Relaxed structures: F-43m AlAs(110) on Fm-3m Rb2TeCl6(110)

3 cells of AlAs(110) on 1 of Rb2TeCl6(110), with [1-1-2] along [1-10]; the film is strained by +3.3% and +3.3% in the plane and −1.7% along its normal. The learned potential PET-MAD placed the film on the substrate, for up to three pairs of terminations. DFT then relaxed up to 6 Å on each side of the interface, with the rest of the substrate held and the rest of the film rigid, and the same atoms of each slab alone.

The interface (27 Al, 27 As, 36 Cl, 12 Rb and 6 Te atoms), relaxed in r2SCAN+rVV10:
108
Lattice="7.1728 0 0 0 10.1438 0 0 0 53.76" pbc="T T F"
Cl 1.705 5.08 7.386
Cl 5.474 5.077 7.394
Te 3.587 5.075 9.041
Cl 3.583 2.522 9.132
Cl 3.588 7.625 9.144
Rb 0.001 2.741 9.362
Rb 0.001 7.406 9.375
Cl 1.772 0.004 10.894
Cl 5.395 0.006 10.898
Cl 1.826 5.071 10.959
Cl 5.346 5.067 10.959
Te 0 0.003 12.743
Rb 3.587 2.569 12.72
Rb 3.586 7.571 12.724
Cl 0.002 2.545 12.783
Cl 7.168 7.601 12.782
Cl 1.796 0 14.539
Cl 5.376 0 14.539
Cl 1.79 5.072 14.533
Cl 5.383 5.072 14.533
Rb 0 2.536 16.329
Cl 3.586 2.531 16.329
Te 3.586 5.072 16.329
Rb 0 7.608 16.329
Cl 3.586 7.612 16.329
Cl 1.796 0 18.119
Cl 5.376 0 18.119
Cl 1.79 5.072 18.126
Cl 5.383 5.072 18.126
Te 0 0 19.916
Cl 0 2.54 19.916
Rb 3.586 2.536 19.916
Cl 0 7.603 19.916
Rb 3.586 7.608 19.916
Cl 1.796 0 21.712
Cl 5.376 0 21.712
Cl 1.79 5.072 21.706
Cl 5.383 5.072 21.706
Cl 3.582 2.521 23.47
Rb 7.146 2.487 23.508
Te 3.57 5.044 23.473
Cl 3.516 7.626 23.493
Rb 7.074 7.854 23.673
Cl 5.532 5.072 25.212
Cl 1.821 4.96 25.315
Cl 5.865 0.273 25.515
Cl 2.227 0.153 26.849
Rb 3.821 7.373 26.779
Rb 4.12 2.75 27.04
Cl 0.162 7.625 27.171
Te 0.255 9.82 28.207
Cl 7.028 2.505 28.744
Cl 2.258 5.502 28.815
Cl 4.806 9.252 28.985
As 5.913 5.669 30.241
As 3.592 2.353 30.372
Al 1.09 6.252 30.502
As 1.364 8.932 30.483
Al 5.896 3.233 30.62
Al 3.672 10.13 30.729
Al 4.871 6.422 32.319
As 0.094 2.27 32.429
Al 2.471 3.117 32.386
As 2.47 5.64 32.443
Al 7.164 9.935 32.434
As 4.861 8.961 32.502
As 3.659 2.261 34.395
Al 6.027 3.116 34.399
As 6.037 5.632 34.377
Al 1.232 6.479 34.392
As 1.273 9.007 34.355
Al 3.633 9.898 34.425
As 0.076 2.248 36.361
Al 2.438 3.112 36.361
As 2.467 5.629 36.361
Al 4.829 6.494 36.361
As 4.858 9.011 36.361
Al 0.047 9.875 36.361
As 3.662 2.248 38.331
Al 6.024 3.112 38.331
As 6.053 5.629 38.331
Al 1.243 6.494 38.331
As 1.271 9.011 38.331
Al 3.634 9.875 38.331
As 0.076 2.248 40.301
Al 2.438 3.112 40.301
As 2.467 5.629 40.301
Al 4.829 6.494 40.301
As 4.858 9.011 40.301
Al 0.047 9.875 40.301
As 3.644 2.263 42.28
Al 6.016 3.12 42.256
As 6.035 5.644 42.28
Al 1.234 6.501 42.256
As 1.253 9.025 42.28
Al 3.625 9.883 42.256
As 0.087 2.239 44.234
As 2.478 5.62 44.234
As 4.869 9.001 44.234
Al 2.445 3.107 44.314
Al 4.836 6.488 44.314
Al 0.054 9.87 44.314
Al 5.677 3.356 45.71
Al 0.895 6.737 45.71
Al 3.286 10.119 45.71
As 3.551 2.323 46.364
As 5.942 5.704 46.364
As 1.16 9.086 46.364

The strained slab of F-43m AlAs(110) alone (27 Al and 27 As atoms), relaxed in r2SCAN+rVV10:
54
Lattice="7.1728 0 0 0 10.1438 0 0 0 30.24" pbc="T T F"
As 3.545 2.313 7.089
As 5.938 5.695 7.086
As 1.155 9.078 7.089
Al 5.671 3.347 7.742
Al 0.891 6.731 7.744
Al 3.281 10.11 7.743
Al 2.438 3.101 9.138
Al 4.83 6.48 9.136
Al 0.047 9.863 9.138
As 0.082 2.23 9.217
As 2.474 5.613 9.218
As 4.865 8.992 9.217
As 3.638 2.254 11.17
Al 6.011 3.111 11.196
As 6.028 5.636 11.17
Al 1.228 6.493 11.196
As 1.247 9.017 11.169
Al 3.62 9.873 11.196
As 0.068 2.241 13.151
Al 2.43 3.106 13.151
As 2.459 5.622 13.151
Al 4.821 6.487 13.151
As 4.85 9.004 13.151
Al 0.039 9.868 13.151
As 3.655 2.241 15.12
Al 6.017 3.106 15.121
As 6.045 5.622 15.12
Al 1.235 6.487 15.121
As 1.264 9.004 15.12
Al 3.626 9.868 15.121
As 0.068 2.241 17.09
Al 2.43 3.106 17.09
As 2.459 5.622 17.09
Al 4.821 6.487 17.09
As 4.85 9.004 17.09
Al 0.039 9.868 17.09
Al 6.008 3.113 19.045
Al 1.226 6.494 19.045
Al 3.617 9.876 19.045
As 3.636 2.256 19.07
As 6.027 5.637 19.07
As 1.245 9.018 19.07
As 0.079 2.232 21.024
As 2.47 5.613 21.024
As 4.861 8.994 21.024
Al 2.437 3.1 21.103
Al 4.828 6.481 21.103
Al 0.046 9.863 21.103
Al 5.669 3.349 22.499
Al 0.888 6.731 22.499
Al 3.279 10.112 22.499
As 3.543 2.316 23.154
As 5.934 5.697 23.154
As 1.153 9.079 23.154
